Relaxed structures: R-3m KDyS2(10-14) on Fm-3m PbSe(110)

3 cells of KDyS2(10-14) on 4 of PbSe(110), with [20-2-1] along [1-10]; the film is strained by +1.9% and +0.7% in the plane and −0.2% along its normal. The learned potential PET-MAD placed the film on the substrate, for up to three pairs of terminations. DFT then relaxed up to 6 Å on each side of the interface, with the rest of the substrate held and the rest of the film rigid, and the same atoms of each slab alone.

The interface (21 Dy, 21 K, 44 Pb, 42 S and 44 Se atoms), relaxed in r2SCAN+rVV10:
172
Lattice="8.6904 0 0 0 12.2901 0 0 0 56" pbc="T T F"
Se 4.342 2.986 6.848
Se 8.687 2.986 6.848
Se 4.342 9.132 6.848
Se 8.687 9.132 6.848
Pb 0.002 0.197 6.885
Pb 4.347 0.197 6.885
Pb 0.002 6.342 6.885
Pb 4.347 6.342 6.885
Pb 2.17 3.083 8.791
Pb 6.515 3.083 8.791
Se 2.174 6.138 8.815
Se 6.519 6.138 8.815
Pb 2.17 9.228 8.791
Pb 6.515 9.228 8.791
Se 2.174 12.283 8.815
Se 6.519 12.283 8.815
Pb 0.001 0.026 11.199
Pb 4.347 0.026 11.199
Se 0.002 3.039 11.2
Se 4.347 3.039 11.2
Pb 0.001 6.171 11.199
Pb 4.347 6.171 11.199
Se 0.002 9.184 11.2
Se 4.347 9.184 11.2
Se 2.173 0 13.281
Se 6.518 0 13.281
Pb 2.173 3.072 13.281
Pb 6.518 3.072 13.281
Se 2.173 6.145 13.281
Se 6.518 6.145 13.281
Pb 2.173 9.217 13.281
Pb 6.518 9.217 13.281
Pb 0 0 15.454
Pb 4.345 0 15.454
Se 0 3.072 15.454
Se 4.345 3.072 15.454
Pb 0 6.145 15.454
Pb 4.345 6.145 15.454
Se 0 9.217 15.454
Se 4.345 9.217 15.454
Se 2.173 0 17.626
Se 6.518 0 17.626
Pb 2.173 3.072 17.626
Pb 6.518 3.072 17.626
Se 2.173 6.145 17.626
Se 6.518 6.145 17.626
Pb 2.173 9.217 17.626
Pb 6.518 9.217 17.626
Pb 0 0 19.799
Pb 4.345 0 19.799
Se 0 3.072 19.799
Se 4.345 3.072 19.799
Pb 0 6.145 19.799
Pb 4.345 6.145 19.799
Se 0 9.217 19.799
Se 4.345 9.217 19.799
Se 2.173 0 21.971
Se 6.518 0 21.971
Pb 2.173 3.072 21.971
Pb 6.518 3.072 21.971
Se 2.173 6.145 21.971
Se 6.518 6.145 21.971
Pb 2.173 9.217 21.971
Pb 6.518 9.217 21.971
Pb 4.324 0.002 24.047
Se 0.008 9.259 24.041
Pb 8.601 0.003 24.119
Se 0.019 3.089 24.076
Se 4.382 3.092 24.145
Pb 4.335 6.072 24.073
Pb 8.614 6.067 24.084
Se 4.351 9.267 24.095
Se 6.5 6.166 26.299
Pb 2.114 9.168 26.297
Pb 6.468 9.195 26.294
Se 2.156 6.153 26.357
Pb 2.163 3.07 26.545
Pb 6.484 3.104 26.532
Se 2.035 12.268 26.508
Se 6.495 12.286 26.517
Se 4.345 9.177 28.216
Pb 8.601 6.17 28.317
Se 4.369 3.151 28.424
Pb 4.089 6.089 28.429
Se 0.015 9.245 28.445
Pb 8.539 12.069 28.437
Se 0.093 3.334 28.601
Pb 3.949 11.905 28.552
S 2.422 6.514 30.848
S 2.533 10.803 31.096
Dy 0.694 8.717 31.283
K 5.135 8.679 31.265
Dy 0.739 4.351 31.419
K 5.128 4.38 31.365
K 5.113 0.574 31.535
S 2.558 2.432 31.484
S 7.555 6.55 31.485
S 7.546 10.773 31.617
Dy 0.784 0.496 31.725
S 7.539 2.399 31.726
S 0.713 8.627 34.04
S 0.695 4.551 34.153
K 3.186 6.569 34.207
S 0.707 0.406 34.324
Dy 7.532 6.579 34.272
K 3.205 10.664 34.296
Dy 7.507 10.652 34.342
K 3.182 2.507 34.44
Dy 7.511 2.507 34.392
S 5.657 4.545 34.512
S 5.655 8.615 34.489
S 5.658 0.429 34.552
S 7.527 2.475 37.089
S 7.527 6.572 37.089
S 7.527 10.669 37.089
K 1.306 0.436 37.267
Dy 5.653 0.435 37.267
K 1.306 4.533 37.267
Dy 5.653 4.531 37.267
K 1.306 8.63 37.267
Dy 5.653 8.628 37.267
S 3.776 2.495 37.447
S 3.776 6.591 37.447
S 3.776 10.688 37.447
S 5.642 0.427 40.016
S 5.642 4.524 40.016
S 5.642 8.621 40.016
Dy 3.768 2.483 40.194
K 8.111 2.485 40.194
Dy 3.768 6.58 40.194
K 8.111 6.581 40.194
Dy 3.768 10.676 40.194
K 8.111 10.678 40.194
S 1.891 0.446 40.374
S 1.891 4.543 40.374
S 1.891 8.64 40.374
S 3.757 2.475 42.943
S 3.757 6.572 42.943
S 3.757 10.669 42.943
Dy 1.883 0.435 43.121
K 6.226 0.436 43.122
Dy 1.883 4.531 43.121
K 6.226 4.533 43.122
Dy 1.883 8.628 43.121
K 6.226 8.63 43.122
S 0.006 2.495 43.301
S 0.006 6.591 43.301
S 0.006 10.688 43.301
S 1.869 0.44 45.892
S 1.869 4.537 45.892
S 1.869 8.634 45.892
S 6.8 0.44 46.139
Dy 0.024 2.486 46.069
K 4.303 2.488 46.065
S 6.8 4.536 46.139
Dy 0.024 6.583 46.069
K 4.303 6.585 46.065
S 6.8 8.633 46.139
Dy 0.024 10.679 46.069
K 4.303 10.682 46.065
Dy 6.67 0.439 48.772
S 8.586 2.488 48.803
Dy 6.67 4.536 48.772
S 8.586 6.585 48.803
Dy 6.67 8.633 48.772
S 8.586 10.681 48.803
K 2.421 0.44 49.125
S 4.943 2.487 49.138
K 2.421 4.537 49.125
S 4.943 6.584 49.138
K 2.421 8.634 49.125
S 4.943 10.681 49.138

The strained slab of R-3m KDyS2(10-14) alone (21 Dy, 21 K and 42 S atoms), relaxed in r2SCAN+rVV10:
84
Lattice="8.6904 0 0 0 12.2901 0 0 0 32" pbc="T T F"
K 5.108 0.436 7.06
S 2.568 2.481 7.073
K 5.106 4.527 7.061
S 2.568 6.577 7.073
K 5.106 8.629 7.059
S 2.568 10.674 7.072
S 7.629 2.48 7.402
S 7.629 6.577 7.402
S 7.629 10.674 7.402
Dy 0.842 0.432 7.451
Dy 0.842 4.529 7.451
Dy 0.842 8.626 7.451
S 0.71 0.432 10.065
K 3.218 2.481 10.149
Dy 7.494 2.48 10.139
S 0.71 4.529 10.065
K 3.219 6.578 10.148
Dy 7.493 6.577 10.139
S 0.71 8.625 10.065
K 3.217 10.675 10.147
Dy 7.493 10.673 10.14
S 5.658 0.432 10.309
S 5.658 4.529 10.309
S 5.658 8.626 10.309
S 7.518 2.475 12.899
S 7.518 6.572 12.899
S 7.518 10.668 12.899
K 1.297 0.436 13.078
Dy 5.644 0.434 13.078
K 1.297 4.533 13.078
Dy 5.644 4.531 13.078
K 1.297 8.629 13.078
Dy 5.644 8.628 13.078
S 3.767 2.494 13.258
S 3.767 6.591 13.258
S 3.767 10.688 13.258
S 5.633 0.427 15.826
S 5.633 4.524 15.826
S 5.633 8.62 15.826
Dy 3.759 2.483 16.005
K 8.102 2.484 16.005
Dy 3.759 6.579 16.005
K 8.102 6.581 16.005
Dy 3.759 10.676 16.005
K 8.102 10.678 16.005
S 1.882 0.446 16.185
S 1.882 4.543 16.185
S 1.882 8.639 16.185
S 3.748 2.475 18.753
S 3.748 6.572 18.753
S 3.748 10.668 18.753
Dy 1.874 0.434 18.932
K 6.217 0.436 18.932
Dy 1.874 4.531 18.932
K 6.217 4.533 18.932
Dy 1.874 8.628 18.932
K 6.217 8.629 18.932
S 8.687 2.494 19.112
S 8.687 6.591 19.112
S 8.687 10.688 19.112
S 1.86 0.44 21.702
S 1.86 4.537 21.702
S 1.86 8.633 21.702
Dy 0.016 2.486 21.879
K 4.294 2.488 21.876
Dy 0.016 6.582 21.879
K 4.294 6.585 21.876
Dy 0.016 10.679 21.879
K 4.294 10.681 21.876
S 6.791 0.439 21.95
S 6.791 4.536 21.95
S 6.791 8.633 21.95
Dy 6.661 0.439 24.582
S 8.577 2.487 24.614
Dy 6.661 4.536 24.582
S 8.577 6.584 24.614
Dy 6.661 8.633 24.582
S 8.577 10.681 24.614
K 2.412 0.44 24.935
S 4.935 2.487 24.949
K 2.412 4.537 24.935
S 4.935 6.584 24.949
K 2.412 8.633 24.935
S 4.935 10.68 24.949
